Relaxed surfaces of GeV2O6 (P42/mnm)

Miller indices refer to the conventional cell with roughly a = 4.5 Å, c = 8.8 Å. A slab's termination, or an adsorbate's site, needn't be the most stable one. Unless it was free, the lattice is the bulk crystal's, which may come from another functional.

A (110) slab (8 Ge, 48 O and 16 V atoms, net moment 1.3 μB), relaxed in r2SCAN:
72
Lattice="6.2733 0 0 0 8.8009 0 0 0 26.4936" pbc="T T F"
O 0 0.04 7.134
O 0 2.853 7.308
O 0 5.871 7.26
V 0 1.372 8.184
V 0 7.286 8.197
O 1.963 1.429 8.34
O 4.311 1.429 8.34
O 1.915 4.399 8.329
O 4.358 4.399 8.329
O 1.972 7.368 8.317
O 4.301 7.368 8.317
Ge 0 4.367 8.448
V 3.137 2.941 8.739
V 3.137 5.874 8.734
Ge 3.137 8.795 8.666
O 0 0.015 9.602
O 0 2.987 9.726
O 0 5.823 9.68
O 3.137 0.015 10.435
O 3.137 2.992 10.438
O 3.137 5.835 10.43
Ge 0 0.004 11.506
V 0 2.93 11.543
V 0 5.862 11.521
O 1.222 1.436 11.601
O 5.051 1.436 11.601
O 1.242 7.365 11.58
O 5.031 7.365 11.58
O 1.291 4.414 11.653
O 4.983 4.414 11.653
V 3.137 1.443 11.763
V 3.137 7.425 11.798
Ge 3.137 4.426 11.889
O 3.137 2.957 12.972
O 3.137 5.9 12.974
O 3.137 8.781 13.045
O 0 8.781 13.449
O 0 2.957 13.522
O 0 5.9 13.52
Ge 0 4.426 14.604
V 0 1.443 14.731
V 0 7.425 14.695
O 1.846 4.414 14.84
O 4.427 4.414 14.84
O 1.915 1.436 14.892
O 4.359 1.436 14.892
O 1.894 7.365 14.914
O 4.379 7.365 14.914
Ge 3.137 0.004 14.987
V 3.137 2.93 14.951
V 3.137 5.862 14.973
O 0 0.015 16.058
O 0 2.992 16.056
O 0 5.835 16.064
O 3.137 2.987 16.768
O 3.137 5.823 16.814
O 3.137 0.015 16.891
V 0 2.941 17.754
V 0 5.874 17.759
Ge 0 8.795 17.828
Ge 3.137 4.367 18.045
O 1.174 1.429 18.154
O 5.099 1.429 18.154
O 1.222 4.399 18.164
O 5.052 4.399 18.164
O 1.164 7.368 18.176
O 5.109 7.368 18.176
V 3.137 1.372 18.31
V 3.137 7.286 18.297
O 3.137 2.853 19.186
O 3.137 5.871 19.234
O 3.137 0.04 19.36
